Relaxed structures from a DFT study of CH3 adsorbed on Rh(111) precovered with 3.0 CH2CHCH2 per nm²

They can include metastable forms and reference structures, such as a clean host or a free molecule. Learned potentials proposed many of the starting structures, and made any amorphous part.

A slab (C10H18Rh64), relaxed in rev-vdW-DF2 with the first 32 atoms held:
92
Lattice="10.7803 0 0 -5.3901 9.336 0 0 0 22.5" pbc="T T F"
Rh 0 1.556 6
Rh 2.695 1.556 6
Rh 5.39 1.556 6
Rh 8.085 1.556 6
Rh -1.347 3.89 6
Rh 1.347 3.89 6
Rh 4.043 3.89 6
Rh 6.738 3.89 6
Rh -2.695 6.224 6
Rh 0 6.224 6
Rh 2.695 6.224 6
Rh 5.39 6.224 6
Rh -4.043 8.558 6
Rh -1.348 8.558 6
Rh 1.348 8.558 6
Rh 4.043 8.558 6
Rh 1.347 0.778 8.2
Rh 4.043 0.778 8.2
Rh 6.738 0.778 8.2
Rh 9.433 0.778 8.2
Rh 0 3.112 8.2
Rh 2.695 3.112 8.2
Rh 5.39 3.112 8.2
Rh 8.085 3.112 8.2
Rh -1.347 5.446 8.2
Rh 1.347 5.446 8.2
Rh 4.043 5.446 8.2
Rh 6.738 5.446 8.2
Rh -2.695 7.78 8.2
Rh 0 7.78 8.2
Rh 2.695 7.78 8.2
Rh 5.39 7.78 8.2
Rh 5.386 4.675 10.342
Rh 2.681 -0.001 10.359
Rh 5.385 0.003 10.388
Rh 10.776 0.001 10.389
Rh -1.341 2.325 10.389
Rh 1.337 2.339 10.398
Rh 4.037 2.323 10.38
Rh 6.731 2.329 10.37
Rh -2.692 4.675 10.37
Rh 0.009 4.67 10.361
Rh 2.68 4.673 10.384
Rh -4.047 7.012 10.393
Rh -1.35 6.997 10.368
Rh 1.345 7.013 10.396
Rh 4.026 7 10.377
Rh 2.687 9.331 10.357
Rh 2.693 1.563 12.502
Rh 8.075 1.577 12.499
Rh -1.357 3.896 12.512
Rh 4.062 3.889 12.497
Rh 6.724 3.911 12.501
Rh -0.027 6.246 12.501
Rh 5.39 6.218 12.507
Rh -1.385 8.55 12.504
Rh 4.007 8.548 12.498
Rh 1.347 3.907 12.617
Rh -4.061 8.556 12.625
Rh 1.319 8.586 12.636
Rh -0.031 1.55 12.736
Rh 5.369 1.582 12.727
Rh -2.691 6.207 12.66
Rh 2.708 6.224 12.725
C 0.766 0.95 14.743
C 6.212 1.1 14.719
C 1.596 4.268 14.686
C 1.922 5.69 14.732
C -2.57 5.966 14.73
C -4.279 8.87 14.698
C 1.054 8.994 14.696
C -0.567 1.445 14.807
C 4.925 1.7 14.815
C 3.251 6.194 14.801
H 7.083 1.743 14.908
H 9.41 0.725 15
H 1.579 1.644 14.982
H 2.412 3.615 15.029
H -2.136 4.987 14.992
H 4.068 5.492 15.004
H 1.098 6.373 14.967
H 5.709 8.189 15.042
H 0.191 8.403 15.041
H 4.072 1.066 15.081
H 7.194 6.036 15.148
H -1.936 6.767 15.143
H -3.305 8.624 15.139
H -0.753 2.442 15.214
H 4.853 2.736 15.161
H 0.635 4.019 15.154
H 3.424 7.203 15.185
H 1.987 8.683 15.183

A slab (C10H18Rh64), relaxed in rev-vdW-DF2 with the first 32 atoms held:
92
Lattice="10.7803 0 0 -5.3901 9.336 0 0 0 22.5" pbc="T T F"
Rh 0 1.556 6
Rh 2.695 1.556 6
Rh 5.39 1.556 6
Rh 8.085 1.556 6
Rh -1.347 3.89 6
Rh 1.347 3.89 6
Rh 4.043 3.89 6
Rh 6.738 3.89 6
Rh -2.695 6.224 6
Rh 0 6.224 6
Rh 2.695 6.224 6
Rh 5.39 6.224 6
Rh -4.043 8.558 6
Rh -1.348 8.558 6
Rh 1.348 8.558 6
Rh 4.043 8.558 6
Rh 1.347 0.778 8.2
Rh 4.043 0.778 8.2
Rh 6.738 0.778 8.2
Rh 9.433 0.778 8.2
Rh 0 3.112 8.2
Rh 2.695 3.112 8.2
Rh 5.39 3.112 8.2
Rh 8.085 3.112 8.2
Rh -1.347 5.446 8.2
Rh 1.347 5.446 8.2
Rh 4.043 5.446 8.2
Rh 6.738 5.446 8.2
Rh -2.695 7.78 8.2
Rh 0 7.78 8.2
Rh 2.695 7.78 8.2
Rh 5.39 7.78 8.2
Rh 5.387 4.675 10.343
Rh -0.002 0.002 10.388
Rh 2.68 0 10.359
Rh 5.385 0.004 10.385
Rh -1.337 2.329 10.385
Rh 1.336 2.343 10.392
Rh 4.036 2.322 10.379
Rh 6.733 2.326 10.373
Rh -2.693 4.676 10.374
Rh 0.009 4.673 10.362
Rh 2.681 4.675 10.383
Rh -4.046 7.013 10.394
Rh -1.349 7.002 10.374
Rh 1.343 7.015 10.392
Rh 4.027 7 10.379
Rh 2.686 9.332 10.36
Rh 2.689 1.568 12.499
Rh 8.084 1.569 12.496
Rh -1.354 3.896 12.513
Rh 4.055 3.895 12.495
Rh 6.734 3.908 12.503
Rh 5.388 6.217 12.509
Rh -0.025 6.252 12.504
Rh -1.384 8.556 12.508
Rh 4.011 8.551 12.499
Rh 1.353 3.9 12.612
Rh -4.061 8.553 12.623
Rh 1.331 8.604 12.639
Rh -0.027 1.552 12.734
Rh 5.365 1.592 12.718
Rh -2.688 6.208 12.659
Rh 2.702 6.233 12.715
C 5.381 0.694 14.725
C 0.789 0.939 14.739
C 1.648 4.217 14.679
C 1.856 5.658 14.708
C -2.553 5.959 14.727
C -4.286 8.853 14.697
C 1.099 9.077 14.697
C -0.535 1.458 14.809
C 5.54 2.104 14.799
C 3.123 6.295 14.812
H 4.385 0.281 14.936
H 0.957 6.258 14.895
H 9.435 0.749 15.01
H 1.619 1.616 14.97
H 6.53 2.516 15.025
H 2.52 3.63 15.005
H -2.111 4.982 14.986
H 5.684 8.189 15.034
H 7.44 0.165 15.052
H 4.704 2.715 15.149
H 3.998 5.683 15.061
H 7.213 6.022 15.149
H -1.921 6.762 15.14
H -3.322 8.585 15.144
H -0.708 2.457 15.217
H 0.72 3.895 15.165
H 3.17 7.324 15.178
H 0.868 8.129 15.197

A slab (C10H18Rh64), relaxed in rev-vdW-DF2 with the first 32 atoms held:
92
Lattice="10.7803 0 0 -5.3901 9.336 0 0 0 22.5" pbc="T T F"
Rh 0 1.556 6
Rh 2.695 1.556 6
Rh 5.39 1.556 6
Rh 8.085 1.556 6
Rh -1.347 3.89 6
Rh 1.347 3.89 6
Rh 4.043 3.89 6
Rh 6.738 3.89 6
Rh -2.695 6.224 6
Rh 0 6.224 6
Rh 2.695 6.224 6
Rh 5.39 6.224 6
Rh -4.043 8.558 6
Rh -1.348 8.558 6
Rh 1.348 8.558 6
Rh 4.043 8.558 6
Rh 1.347 0.778 8.2
Rh 4.043 0.778 8.2
Rh 6.738 0.778 8.2
Rh 9.433 0.778 8.2
Rh 0 3.112 8.2
Rh 2.695 3.112 8.2
Rh 5.39 3.112 8.2
Rh 8.085 3.112 8.2
Rh -1.347 5.446 8.2
Rh 1.347 5.446 8.2
Rh 4.043 5.446 8.2
Rh 6.738 5.446 8.2
Rh -2.695 7.78 8.2
Rh 0 7.78 8.2
Rh 2.695 7.78 8.2
Rh 5.39 7.78 8.2
Rh 9.426 2.332 10.342
Rh 1.359 2.34 10.378
Rh 4.04 2.325 10.361
Rh 6.722 2.338 10.402
Rh -2.698 4.689 10.362
Rh 0.004 4.673 10.365
Rh 2.683 4.669 10.383
Rh 5.38 4.679 10.357
Rh -4.044 7.015 10.376
Rh -1.351 7.02 10.407
Rh 1.34 7.001 10.357
Rh 4.035 7.005 10.392
Rh -2.706 9.326 10.397
Rh -0.011 9.335 10.386
Rh 2.695 9.323 10.373
Rh 5.388 9.326 10.382
Rh -0.02 1.583 12.488
Rh 2.676 1.56 12.5
Rh 8.082 1.562 12.507
Rh -1.343 3.859 12.493
Rh 4.053 3.882 12.506
Rh -0.031 6.212 12.505
Rh 5.348 6.22 12.49
Rh 1.353 8.545 12.498
Rh 5.392 1.553 12.618
Rh 6.744 3.884 12.573
Rh -2.724 6.188 12.601
Rh 2.673 6.202 12.624
Rh -4.078 8.574 12.635
Rh 1.336 3.872 12.724
Rh -1.341 8.538 12.724
Rh 4.013 8.576 12.729
C 7.428 5.219 14.396
H 6.93 4.191 14.493
C 4.178 0.302 14.733
C 5.246 1.291 14.702
C 1.311 4.864 14.71
C 2.43 5.803 14.688
C 4.864 8.239 14.744
C -4.534 8.711 14.694
C 1.456 3.453 14.817
C -0.998 8.233 14.811
C 3.734 9.103 14.789
H 3.169 0.673 14.941
H 0.313 5.287 14.896
H 6.749 5.897 14.937
H 0.973 0.426 14.998
H 9.288 0.836 14.976
H -2.408 5.091 14.952
H 3.377 5.369 15.045
H 4.711 7.186 15.002
H 0.021 7.885 15.021
H 6.223 0.936 15.058
H 4.978 2.27 15.123
H 2.439 3.051 15.089
H 0.605 2.86 15.162
H 2.212 6.768 15.164
H -1.782 7.594 15.224
H -3.814 8.057 15.199
H 2.786 8.724 15.178

A slab (C10H18Rh64), relaxed in rev-vdW-DF2 with the first 32 atoms held:
92
Lattice="10.7803 0 0 -5.3901 9.336 0 0 0 22.5" pbc="T T F"
Rh 0 1.556 6
Rh 2.695 1.556 6
Rh 5.39 1.556 6
Rh 8.085 1.556 6
Rh -1.347 3.89 6
Rh 1.347 3.89 6
Rh 4.043 3.89 6
Rh 6.738 3.89 6
Rh -2.695 6.224 6
Rh 0 6.224 6
Rh 2.695 6.224 6
Rh 5.39 6.224 6
Rh -4.043 8.558 6
Rh -1.348 8.558 6
Rh 1.348 8.558 6
Rh 4.043 8.558 6
Rh 1.347 0.778 8.2
Rh 4.043 0.778 8.2
Rh 6.738 0.778 8.2
Rh 9.433 0.778 8.2
Rh 0 3.112 8.2
Rh 2.695 3.112 8.2
Rh 5.39 3.112 8.2
Rh 8.085 3.112 8.2
Rh -1.347 5.446 8.2
Rh 1.347 5.446 8.2
Rh 4.043 5.446 8.2
Rh 6.738 5.446 8.2
Rh -2.695 7.78 8.2
Rh 0 7.78 8.2
Rh 2.695 7.78 8.2
Rh 5.39 7.78 8.2
Rh -1.347 7.008 10.342
Rh -0.001 0.01 10.369
Rh 5.397 0.006 10.396
Rh 8.081 0.004 10.387
Rh 1.335 2.346 10.357
Rh 4.047 2.33 10.364
Rh 6.736 2.327 10.375
Rh 9.418 2.337 10.398
Rh -0.006 4.664 10.377
Rh 2.689 4.669 10.394
Rh 5.392 4.679 10.383
Rh 8.091 4.654 10.377
Rh 1.353 7.017 10.374
Rh 4.047 7 10.358
Rh 6.733 7.008 10.379
Rh -2.714 9.333 10.378
Rh -0.008 1.55 12.501
Rh 2.648 1.551 12.498
Rh 6.762 3.909 12.498
Rh -2.674 6.233 12.499
Rh 2.692 6.227 12.505
Rh -0.013 6.264 12.493
Rh -1.357 8.56 12.509
Rh 4.046 8.568 12.491
Rh 8.064 1.542 12.638
Rh 5.324 1.611 12.6
Rh 1.332 3.909 12.618
Rh 4.016 3.904 12.57
Rh 5.406 6.228 12.619
Rh -1.352 3.915 12.736
Rh -4.036 8.561 12.731
Rh 1.338 8.558 12.728
C 4.711 2.69 14.374
H 4.147 3.687 14.481
C 7.859 1.078 14.699
C -0.397 3.497 14.735
C 0.994 3.935 14.697
C 5.634 6.533 14.694
C 5.873 7.972 14.727
C 6.81 0.057 14.758
C -1.517 4.373 14.819
C 1.657 7.991 14.785
C -3.629 8.588 14.829
H 4.07 1.975 14.916
H 5.646 2.874 14.927
H 4.997 8.606 14.919
H 5.806 0.393 15.03
H 8.841 0.722 15.044
H -0.566 2.435 14.95
H -1.33 5.434 15.025
H 6.481 5.92 15.036
H 2.671 7.618 14.968
H 1.705 3.219 15.132
H 1.168 4.96 15.051
H 4.685 6.216 15.147
H -2.762 7.965 15.075
H 1.821 0.281 15.198
H 7.586 2.022 15.189
H 8.321 3.997 15.224
H 0.861 7.336 15.152

A slab (C10H18Rh64), relaxed in rev-vdW-DF2 with the first 32 atoms held:
92
Lattice="10.7803 0 0 -5.3901 9.336 0 0 0 22.5" pbc="T T F"
Rh 0 1.556 6
Rh 2.695 1.556 6
Rh 5.39 1.556 6
Rh 8.085 1.556 6
Rh -1.347 3.89 6
Rh 1.347 3.89 6
Rh 4.043 3.89 6
Rh 6.738 3.89 6
Rh -2.695 6.224 6
Rh 0 6.224 6
Rh 2.695 6.224 6
Rh 5.39 6.224 6
Rh -4.043 8.558 6
Rh -1.348 8.558 6
Rh 1.348 8.558 6
Rh 4.043 8.558 6
Rh 1.347 0.778 8.2
Rh 4.043 0.778 8.2
Rh 6.738 0.778 8.2
Rh 9.433 0.778 8.2
Rh 0 3.112 8.2
Rh 2.695 3.112 8.2
Rh 5.39 3.112 8.2
Rh 8.085 3.112 8.2
Rh -1.347 5.446 8.2
Rh 1.347 5.446 8.2
Rh 4.043 5.446 8.2
Rh 6.738 5.446 8.2
Rh -2.695 7.78 8.2
Rh 0 7.78 8.2
Rh 2.695 7.78 8.2
Rh 5.39 7.78 8.2
Rh 2.687 0.017 10.364
Rh 5.394 0.018 10.385
Rh 10.762 0.011 10.397
Rh -1.34 2.328 10.374
Rh 1.342 2.334 10.386
Rh 4.035 2.331 10.397
Rh 6.731 2.332 10.382
Rh -0.003 4.679 10.358
Rh 2.698 4.678 10.378
Rh 5.383 4.658 10.358
Rh 8.075 4.657 10.366
Rh -1.341 7.01 10.372
Rh 1.341 7.001 10.393
Rh 4.024 7.006 10.384
Rh 6.73 7.014 10.358
Rh 2.691 9.326 10.361
Rh 8.097 1.546 12.498
Rh -1.361 3.901 12.493
Rh 1.327 3.924 12.494
Rh 4.019 3.898 12.5
Rh -2.727 6.235 12.507
Rh 5.41 6.221 12.502
Rh -4.047 8.54 12.506
Rh -1.375 8.576 12.513
Rh 1.312 8.557 12.504
Rh 2.666 1.567 12.631
Rh 6.743 3.892 12.617
Rh -0.066 6.226 12.649
Rh 4.028 8.538 12.619
Rh -0.02 1.575 12.728
Rh 5.406 1.557 12.729
Rh 2.688 6.213 12.723
C 0.837 1.207 14.741
C 2.227 1.65 14.696
C 5.538 2.569 14.738
C 6.6 3.569 14.693
C -0.581 6.267 14.68
C 2.754 7.146 14.729
C 3.841 8.12 14.686
C 5.763 1.165 14.806
C -0.278 2.09 14.795
C 2.959 5.739 14.798
H -1.62 5.95 14.878
H 0.671 0.153 14.987
H 6.784 0.817 15
H 2.373 2.69 15.025
H 4.532 2.932 14.972
H -0.095 3.154 14.988
H 7.583 3.215 15.037
H 3.969 5.374 15.014
H 1.754 7.526 14.963
H 4.809 7.716 15.017
H 6.336 4.54 15.134
H -0.454 7.291 15.068
H 4.984 0.515 15.213
H 2.929 0.956 15.174
H 9.549 1.726 15.184
H 2.154 5.103 15.175
H 0.1 5.579 15.206
H 3.602 9.075 15.169

A slab (C9H15Rh64), relaxed in rev-vdW-DF2 with the first 32 atoms held:
88
Lattice="10.7803 0 0 -5.3901 9.336 0 0 0 22.5" pbc="T T F"
Rh 0 1.556 6
Rh 2.695 1.556 6
Rh 5.39 1.556 6
Rh 8.085 1.556 6
Rh -1.347 3.89 6
Rh 1.347 3.89 6
Rh 4.043 3.89 6
Rh 6.738 3.89 6
Rh -2.695 6.224 6
Rh 0 6.224 6
Rh 2.695 6.224 6
Rh 5.39 6.224 6
Rh -4.043 8.558 6
Rh -1.348 8.558 6
Rh 1.348 8.558 6
Rh 4.043 8.558 6
Rh 1.347 0.778 8.2
Rh 4.043 0.778 8.2
Rh 6.738 0.778 8.2
Rh 9.433 0.778 8.2
Rh 0 3.112 8.2
Rh 2.695 3.112 8.2
Rh 5.39 3.112 8.2
Rh 8.085 3.112 8.2
Rh -1.347 5.446 8.2
Rh 1.347 5.446 8.2
Rh 4.043 5.446 8.2
Rh 6.738 5.446 8.2
Rh -2.695 7.78 8.2
Rh 0 7.78 8.2
Rh 2.695 7.78 8.2
Rh 5.39 7.78 8.2
Rh 5.38 4.673 10.345
Rh 2.68 0.006 10.36
Rh 5.389 0.009 10.387
Rh 10.772 0.006 10.386
Rh -1.338 2.321 10.393
Rh 1.337 2.341 10.399
Rh 4.036 2.324 10.382
Rh 6.729 2.326 10.37
Rh -2.693 4.665 10.359
Rh 0.011 4.667 10.367
Rh 2.678 4.674 10.386
Rh -1.339 7.006 10.356
Rh 1.35 7.013 10.398
Rh 4.019 7.002 10.376
Rh 6.723 7.021 10.373
Rh 2.686 9.335 10.359
Rh 2.691 1.565 12.504
Rh 8.075 1.583 12.503
Rh -1.367 3.913 12.523
Rh 4.064 3.893 12.498
Rh 6.735 3.921 12.508
Rh -2.704 6.225 12.521
Rh -0.042 6.246 12.51
Rh 5.397 6.223 12.506
Rh -1.385 8.546 12.506
Rh 4.008 8.549 12.498
Rh 1.344 3.908 12.62
Rh -4.059 8.546 12.626
Rh 1.317 8.586 12.633
Rh -0.032 1.549 12.735
Rh 5.367 1.586 12.72
Rh 2.707 6.224 12.723
C 0.796 0.914 14.742
C 6.22 1.103 14.713
C 1.608 4.26 14.688
C 1.928 5.683 14.734
C -4.259 8.832 14.702
C 1.06 8.998 14.694
C -0.533 1.42 14.811
C 4.934 1.706 14.811
C 3.252 6.197 14.8
H 7.093 1.746 14.899
H 9.44 0.703 15.007
H 1.614 1.605 14.973
H 2.428 3.609 15.027
H 4.076 5.503 15.001
H 1.099 6.36 14.966
H 5.725 8.157 15.048
H 0.199 8.407 15.041
H 4.082 1.072 15.081
H -3.283 8.574 15.134
H -0.712 2.417 15.221
H 4.865 2.742 15.156
H 0.649 4.006 15.156
H 3.417 7.208 15.181
H 1.997 8.687 15.175
